Relaxed surfaces of Sc3Al2GaZnO10 (P21/c)

Miller indices refer to the conventional cell with roughly a = 20.1 Å, b = 6.5 Å, c = 5.6 Å, beta = 95.3°. A slab's termination, or an adsorbate's site, needn't be the most stable one. Unless it was free, the lattice is the bulk crystal's, which may come from another functional.

A (12-1) slab (32 Al, 16 Ga, 160 O, 48 Sc and 16 Zn atoms), relaxed in r2SCAN:
272
Lattice="12.9603 0 0 -3.3099 20.0345 0 0 0 26.8551" pbc="T T F"
O 8.088 6.098 7.512
O 1.602 5.705 7.617
O 4.838 5.856 7.583
O 11.346 5.971 7.555
Zn 1.616 7.543 7.893
Zn 4.787 7.684 7.863
Ga 8.136 7.804 7.947
Ga 11.428 7.675 8.002
O 9.788 8.539 8.186
O -0.015 8.583 8.181
O 3.184 8.581 8.279
O 6.548 8.596 8.292
O -1.725 18.431 8.308
O 1.625 18.528 8.387
O 7.974 18.535 8.442
O 4.793 18.627 8.491
Sc 6.445 5.21 8.623
Sc 9.695 5.228 8.616
Sc 0.023 4.888 8.684
Sc 3.235 4.941 8.687
O 8.063 15.13 8.723
O 4.788 15.208 8.657
O -1.645 15.065 8.835
O 1.455 15.139 8.774
Al -1.678 16.802 8.931
Al 1.552 16.875 8.935
Al 8.009 16.871 8.94
Al 4.787 16.95 8.937
O 6.46 2.13 9.024
O 0.016 2.671 8.98
O 3.241 2.748 8.953
O 9.726 2.034 9.052
Sc 9.682 19.441 9.306
Sc 3.116 19.842 9.257
Sc 6.427 19.869 9.283
Sc -0.086 19.347 9.35
O 8.108 4.248 9.476
O 11.14 4.271 9.586
Al 8.093 2.431 9.779
Al 1.637 2.537 9.762
Al 4.844 2.513 9.755
Al 11.355 2.456 9.781
O 5.011 4.358 9.775
O 3.162 16.809 9.802
O 6.405 16.761 9.817
O 9.652 16.905 9.774
O -0.075 17.117 9.761
O 1.655 0.653 9.867
O 1.612 4.401 9.894
Sc -0.04 14.11 9.906
Sc 9.628 14.369 9.903
Sc 3.192 14.528 9.889
Sc 6.381 14.514 9.883
O 4.641 0.657 9.961
O 11.538 0.634 10.088
O -0.134 6.342 10.15
O 3.245 6.516 10.133
Ga 3.214 8.798 10.142
Zn 0.072 9.176 10.06
O -0.097 11.171 10.129
O 8.051 0.618 10.2
O 6.587 6.52 10.162
O 9.687 6.451 10.204
Zn 9.724 8.804 10.233
Ga 6.458 8.869 10.19
O 6.455 10.777 10.223
O 9.642 10.941 10.239
O 3.196 10.656 10.28
O 7.967 13.289 10.729
O 4.806 13.419 10.687
O 1.674 13.427 10.822
Ga 8.021 11.395 10.949
Zn 4.783 11.474 10.863
O -1.773 13.283 10.898
O 4.86 8.478 11.047
Ga -1.698 11.363 11.009
Zn 1.633 11.488 10.958
O 1.616 8.534 11.132
O 8.033 8.84 11.11
O 11.4 8.99 11.122
O 6.447 18.893 11.142
O 3.015 18.941 11.219
Sc 8.092 5.525 11.316
Sc 11.349 5.512 11.309
Sc 1.588 5.941 11.253
Sc 4.865 5.895 11.276
O 9.804 18.889 11.276
O -0.105 18.958 11.405
O -0.087 15.299 11.54
O 8.114 2.858 11.634
Al 6.416 17.114 11.627
Al 9.658 17.117 11.629
Al -0.084 17.153 11.619
Al 3.151 17.161 11.615
O 4.868 2.543 11.691
O 1.629 2.554 11.689
O 11.354 2.881 11.656
O 9.527 15.296 11.699
O 3.308 15.337 11.781
O 6.419 15.291 11.832
Sc 1.622 0.248 12.004
Sc 4.852 0.244 12.043
Sc 4.783 19.822 12.079
Sc 8.055 19.832 12.089
O 6.394 4.719 12.272
O 3.252 4.752 12.258
O 4.784 17.405 12.434
Al 0.002 2.933 12.526
Al 3.249 2.938 12.521
Al 6.503 2.876 12.51
Al 9.728 2.87 12.508
O 9.707 4.744 12.461
O 0.082 4.784 12.452
O -1.693 17.02 12.51
O 1.528 17.017 12.486
O 8.041 17.388 12.462
O 9.74 1.017 12.715
Sc 4.777 14.146 12.739
Sc 1.564 14.58 12.736
O -0.11 1.071 12.763
O 7.995 11.395 12.849
Sc 8.028 14.191 12.784
Sc -1.683 14.569 12.75
O 6.592 1.055 12.907
O -1.655 10.965 12.881
O 1.562 10.959 12.921
O 4.802 11.455 12.919
O 3.224 1.116 12.99
O 11.332 6.887 13.004
Zn 4.847 8.688 13.046
Zn 8.049 8.708 13.028
Ga 1.637 8.884 13.014
Ga 11.353 8.865 12.972
O 8.013 6.729 13.095
O 4.865 6.738 13.245
O 1.758 6.923 13.215
O 3.04 13.381 13.64
O -0.068 13.565 13.61
Ga 3.16 11.419 13.841
Zn -0.049 11.616 13.809
Zn 9.709 11.596 13.827
O 9.745 13.575 13.76
O -0.005 8.849 13.936
O 3.236 9.344 13.934
Ga 6.405 11.438 13.883
O 6.426 13.417 13.851
O -1.795 19.248 13.948
O 1.574 19.187 13.865
O 9.763 8.909 14.006
O 6.453 9.338 13.974
Sc 3.233 5.724 14.12
Sc 6.48 5.735 14.105
Sc 9.729 6.112 14.072
Sc 0.02 6.158 14.116
O 4.907 19.232 14.092
O 8.018 19.286 14.14
O 6.49 3.283 14.345
Al -1.705 17.428 14.345
Al 1.548 17.365 14.334
Al 4.795 17.37 14.33
Al 8.029 17.433 14.347
O 0.014 2.899 14.421
O 9.717 2.916 14.393
O 3.269 3.286 14.369
O 4.715 15.52 14.403
O 8.05 15.559 14.394
O -1.597 15.585 14.583
O 1.546 15.551 14.597
Sc 3.255 0.025 14.812
Sc 0.014 0.481 14.776
Sc 9.703 0.471 14.767
Sc 6.485 0.021 14.851
O 11.339 5.013 15.023
O 1.489 4.966 15.074
Al 1.646 3.142 15.24
Al 4.881 3.151 15.236
Al 8.099 3.186 15.226
Al 11.342 3.189 15.228
O 8.231 5.007 15.156
O 6.404 17.422 15.199
O 9.643 17.445 15.221
O 3.168 17.749 15.166
O -0.071 17.76 15.165
O 4.885 5.004 15.315
O 4.902 1.345 15.45
Sc 6.409 14.791 15.546
Sc 9.666 14.778 15.539
O 1.782 1.362 15.636
O 7.954 1.414 15.579
Sc -0.067 14.408 15.579
Sc 3.209 14.362 15.602
O 11.311 1.41 15.713
O 6.358 11.314 15.733
O 9.724 11.463 15.745
O 3.182 11.769 15.723
Ga 6.495 8.94 15.846
O -0.062 11.825 15.808
Zn 3.164 8.815 15.897
Ga 9.737 8.909 15.906
O 3.124 6.876 16.033
O 6.57 7.02 15.957
Zn 0.014 8.829 15.992
O 9.79 7.014 16.126
O -0.009 6.884 16.168
O 8.116 9.363 16.616
O 11.303 9.526 16.632
O 1.602 9.647 16.575
Zn 8.034 11.499 16.622
O 4.894 9.132 16.726
Ga -1.66 11.434 16.665
Ga 1.584 11.506 16.713
O -1.79 13.783 16.693
O 1.553 13.787 16.723
O 8.071 13.853 16.651
O 4.931 13.961 16.705
O 9.706 19.686 16.655
Zn 4.725 11.127 16.795
O 6.22 19.669 16.767
Sc 4.837 6.194 16.949
O 0.156 19.646 16.894
O 11.353 3.542 17.038
Sc 1.605 5.775 16.967
Sc 11.377 5.79 16.972
Sc 8.13 5.934 16.952
O 3.186 15.903 16.961
O 3.142 19.65 16.988
O 4.872 3.186 17.094
O 8.106 3.398 17.081
O 1.636 3.495 17.053
O -0.214 15.946 17.08
Al -0.046 17.79 17.1
Al 3.16 17.766 17.093
Al 6.402 17.848 17.074
Al 9.664 17.872 17.076
O 6.618 16.032 17.269
O 9.65 16.055 17.379
Sc 8.076 0.862 17.549
Sc 4.884 0.956 17.505
Sc 11.331 0.434 17.572
Sc 1.681 0.462 17.598
O -1.663 18.173 17.831
O 8.032 18.269 17.803
Al 0.01 3.353 17.918
Al 3.245 3.428 17.92
Al 9.748 3.432 17.915
Al 6.475 3.501 17.924
O 1.557 17.555 17.902
O 4.782 17.632 17.875
O 6.442 5.238 18.02
O 3.342 5.164 18.081
O 9.694 5.173 18.132
O 0.009 5.095 18.198
Sc -1.647 15.093 18.232
Sc 8.063 15.075 18.239
Sc 1.562 15.362 18.168
Sc 4.774 15.416 18.171
O 0.004 1.676 18.364
O 9.784 1.768 18.413
O 3.172 1.775 18.469
O 6.522 1.872 18.547
O -1.751 11.707 18.563
O 1.613 11.722 18.576
O 4.813 11.72 18.674
O 7.97 11.764 18.669
Ga 9.622 12.499 18.908
Ga 6.329 12.629 18.853
Zn 0.011 12.619 18.992
Zn 3.181 12.76 18.962
O 3.196 14.598 19.238
O 9.67 14.205 19.343
O 6.412 14.332 19.3
O -0.04 14.447 19.273

A (011) slab (24 Al, 12 Ga, 120 O, 36 Sc and 12 Zn atoms), relaxed in r2SCAN:
204
Lattice="8.5805 0 0 1.1653 19.9882 0 0 0 27.7733" pbc="T T F"
O 3.126 12.008 7.431
O 1.581 15.58 7.508
O 1.412 19.111 7.497
Al 1.661 17.337 7.812
Sc 3.204 14.218 7.891
Zn 4.891 11.872 8.046
O 5.166 13.722 8.015
O 8.944 6.466 8.086
O 3.367 17.687 8.113
Sc 3.276 19.859 8.236
O 3.701 1.23 8.374
O 1.981 3.321 8.397
O 8.782 11.748 8.4
Zn 9.057 8.278 8.473
O 7.185 15.632 8.452
Sc 2.071 5.436 8.596
O 2.036 9.33 8.593
O 4.055 4.731 8.688
Ga 1.958 11.307 8.664
O 6.923 19.042 8.742
Al 3.682 2.979 8.759
Sc 8.817 14.419 8.823
Al 7.112 17.31 8.914
O 8.938 17.462 9.133
Sc 8.841 19.76 9.113
O 5.991 7.025 9.257
O 5.829 10.835 9.335
O 2.027 13.483 9.29
O 0.842 1.035 9.389
O 7.65 3.259 9.371
O 3.844 15.462 9.443
Sc 7.655 5.601 9.52
Al 0.784 2.912 9.645
Ga 5.992 8.814 9.594
O 7.796 9.231 9.639
Sc 5.769 14.655 9.709
Al 3.962 17.286 9.742
Ga 7.635 11.435 9.77
O 2.733 6.872 10.022
O 3.987 19.139 9.998
Sc 4.631 0.323 10.106
O 0.924 4.801 10.075
O 7.453 13.356 10.088
O 5.76 17.017 10.118
Ga 2.75 8.866 10.269
O 4.563 2.695 10.36
Sc 4.604 5.886 10.382
O 2.679 10.93 10.445
O 6.565 1.028 10.498
Al 6.437 2.884 10.627
O 9.305 15.37 10.626
O 6.243 4.739 10.802
O 4.568 8.967 10.774
Zn 4.515 11.435 10.925
Al 9.498 17.185 10.859
O 9.59 19.025 10.895
Sc 2.711 14.528 10.952
O 4.545 13.385 11.063
O 2.721 16.999 11.141
Sc 1.522 0.279 11.32
O 8.156 6.683 11.262
O 1.498 2.622 11.39
Zn 8.279 8.665 11.493
Sc 1.525 5.986 11.648
O 8.158 11.102 11.579
O 3.276 4.7 11.742
O 6.366 18.957 11.748
O 3.41 1.008 11.789
Al 3.341 2.853 11.771
O 1.64 8.649 11.794
O 6.44 15.274 11.82
Zn 1.523 11.451 11.934
Al 6.387 17.103 11.861
Sc 8.202 14.128 11.963
O 8.228 17.276 12.207
O 1.538 13.348 12.276
Sc 8.217 19.758 12.301
O 7.037 2.943 12.423
O 5.174 6.568 12.377
Sc 7.012 5.49 12.616
Zn 5.164 8.477 12.63
O 0.151 0.954 12.733
Al 0.278 2.813 12.795
O 5.166 11.081 12.766
O 3.471 15.235 12.79
Al 3.328 17.08 12.891
O 0.394 4.655 12.957
O 7.027 9.042 12.954
Sc 5.167 14.034 12.955
O 3.199 18.917 12.962
Ga 7.013 11.133 13.091
O 5.156 17.207 13.236
Sc 5.156 19.671 13.301
O 7.046 13.045 13.368
O 3.992 2.911 13.512
O 2.255 6.696 13.499
O 5.801 0.856 13.641
Ga 2.179 8.629 13.611
Sc 3.982 5.379 13.652
O 2.113 10.702 13.67
O 8.788 15.179 13.697
Al 5.828 2.686 13.811
Al 8.833 17.015 13.962
O 5.873 4.523 14.076
O 3.968 9 14.104
Sc 2.098 14.322 14.122
O 8.86 18.846 14.132
Ga 3.902 11.073 14.162
O 3.826 13.006 14.274
O 2.088 16.791 14.261
O 7.615 6.657 14.406
Sc 0.924 0.031 14.472
O 0.925 2.495 14.537
Ga 7.648 8.568 14.683
O 2.882 0.784 14.811
Sc 0.914 5.668 14.819
O 7.634 10.66 14.819
O 5.687 15.046 14.816
Al 2.753 2.622 14.882
O 2.61 4.466 14.983
O 0.914 8.621 15.007
Al 5.803 16.889 14.979
O 5.929 18.748 15.04
Zn 0.917 11.225 15.143
Sc 7.649 14.212 15.157
O 0.907 13.134 15.396
O 7.624 16.759 15.35
O 4.543 6.354 15.497
Sc 7.609 19.932 15.473
O 6.433 2.426 15.566
Sc 6.46 5.573 15.81
Zn 4.557 8.25 15.839
Al 8.274 2.599 15.913
O 8.295 0.745 16.025
O 8.222 4.428 15.954
O 4.441 11.053 15.98
O 2.805 15.002 16.031
Al 2.74 16.848 16.002
O 2.671 18.694 15.984
Sc 4.555 13.716 16.125
O 6.504 8.599 16.194
Zn 6.383 11.036 16.28
O 4.582 17.079 16.384
O 6.506 13.019 16.511
Sc 4.559 19.423 16.453
O 3.36 2.703 16.632
O 1.535 6.316 16.711
Sc 3.37 5.174 16.821
Zn 1.565 8.267 16.848
O 5.071 0.677 16.878
Al 5.163 2.517 16.915
O 1.513 10.734 16.999
O 8.418 14.963 16.971
O 5.356 4.331 17.147
Al 8.224 16.817 17.147
O 3.402 8.772 17.329
O 8.097 18.674 17.275
Sc 1.477 13.815 17.391
O 1.518 17.006 17.413
Ga 3.331 10.835 17.504
O 0.32 2.685 17.656
O 7.208 6.345 17.685
O 5.157 14.901 17.698
Sc 1.45 19.379 17.667
O 2.094 0.562 17.776
O 3.348 12.829 17.751
Al 2.119 2.416 18.031
Ga 7.026 8.267 18.004
Sc 0.312 5.047 18.064
O 6.865 10.471 18.134
Al 5.297 16.79 18.128
Ga 8.669 10.887 18.18
O 2.237 4.239 18.33
Sc 7.006 14.101 18.253
O 8.832 8.867 18.438
O 7.011 16.443 18.403
O 5.239 18.666 18.384
O 4.054 6.218 18.483
O 8.67 12.677 18.517
O 5.724 2.239 18.641
Sc 6.985 19.93 18.66
Al 7.55 2.391 18.859
O 7.738 0.659 19.031
Sc 5.844 5.283 18.95
Al 2.399 16.723 19.014
Ga 4.123 8.394 19.109
O 2.026 14.97 19.085
O 4.045 10.372 19.18
Sc 4.009 14.266 19.177
O 7.476 4.069 19.321
Zn 5.605 11.424 19.301
O 5.88 7.954 19.373
O 4.1 16.381 19.377
O 2.38 18.472 19.399
Sc 3.97 19.831 19.537
O 2.714 2.015 19.661
Zn 1.19 7.83 19.728
O 5.717 13.235 19.687
O 0.915 5.98 19.758
Sc 2.877 5.483 19.883
Al 4.42 2.365 19.962
O 4.669 0.591 20.276
O 4.5 4.121 20.266
O 2.954 7.693 20.342
